Relaxed surfaces of Sr4GaON3 (Pbca)

Miller indices refer to the conventional cell with roughly a = 7.4 Å, b = 24.3 Å, c = 7.4 Å. A slab's termination, or an adsorbate's site, needn't be the most stable one. Unless it was free, the lattice is the bulk crystal's, which may come from another functional.

A (010) slab (8 Ga, 24 N, 8 O and 32 Sr atoms), relaxed in r2SCAN:
72
Lattice="7.3791 0 0 0 7.3174 0 0 0 37.7908" pbc="T T F"
O 0.065 1.522 8.018
O 3.625 5.181 8.018
Sr 4.959 2.993 8.392
Sr 6.11 6.652 8.392
Sr 2.322 0.342 8.482
Sr 1.367 4 8.482
N 4.787 0.563 9.91
N 6.282 4.221 9.91
N 2.573 2.736 10.075
N 1.117 6.395 10.075
Sr 7.269 1.664 10.471
Sr 3.8 5.322 10.471
Ga 3.75 1.632 11.05
Ga 7.319 5.291 11.05
Sr 1.924 3.435 12.773
Sr 1.766 7.093 12.773
N 3.717 1.606 12.93
N 7.352 5.265 12.93
N 0.021 1.627 12.998
N 3.669 5.286 12.998
Sr 5.593 3.427 13.174
Sr 5.476 7.086 13.174
Ga 0.074 1.644 14.863
Ga 3.616 5.303 14.863
Sr 3.552 1.578 15.459
Sr 0.137 5.236 15.459
N 1.132 0.504 15.943
N 6.283 2.765 15.874
N 2.557 4.163 15.943
N 4.786 6.424 15.874
Sr 6.331 0.309 17.399
Sr 4.737 3.967 17.399
Sr 1.106 2.81 17.54
Sr 2.584 6.469 17.54
O 3.487 1.853 18.279
O 0.203 5.511 18.279
O 7.176 1.806 19.511
O 3.893 5.465 19.511
Sr 4.796 0.849 20.251
Sr 6.273 4.508 20.251
Sr 2.642 3.35 20.392
Sr 1.048 7.009 20.392
N 4.822 3.154 21.847
N 6.247 6.813 21.847
N 2.593 0.894 21.917
N 1.096 4.553 21.917
Sr 7.242 2.081 22.332
Sr 3.827 5.74 22.332
Ga 3.763 2.014 22.928
Ga 7.306 5.673 22.928
Sr 1.903 0.232 24.617
Sr 1.786 3.89 24.617
N 3.71 2.032 24.793
N 7.358 5.69 24.793
N 0.027 2.053 24.86
N 3.663 5.712 24.86
Sr 5.613 0.224 25.018
Sr 5.455 3.883 25.018
Ga 0.061 2.026 26.741
Ga 3.629 5.685 26.741
Sr 3.579 1.995 27.32
Sr 0.111 5.654 27.32
N 6.263 0.922 27.715
N 4.806 4.581 27.715
N 1.097 3.096 27.881
N 2.592 6.755 27.881
Sr 6.012 3.317 29.309
Sr 5.057 6.976 29.309
Sr 1.269 0.665 29.399
Sr 2.421 4.324 29.399
O 3.754 2.137 29.772
O 7.314 5.795 29.772
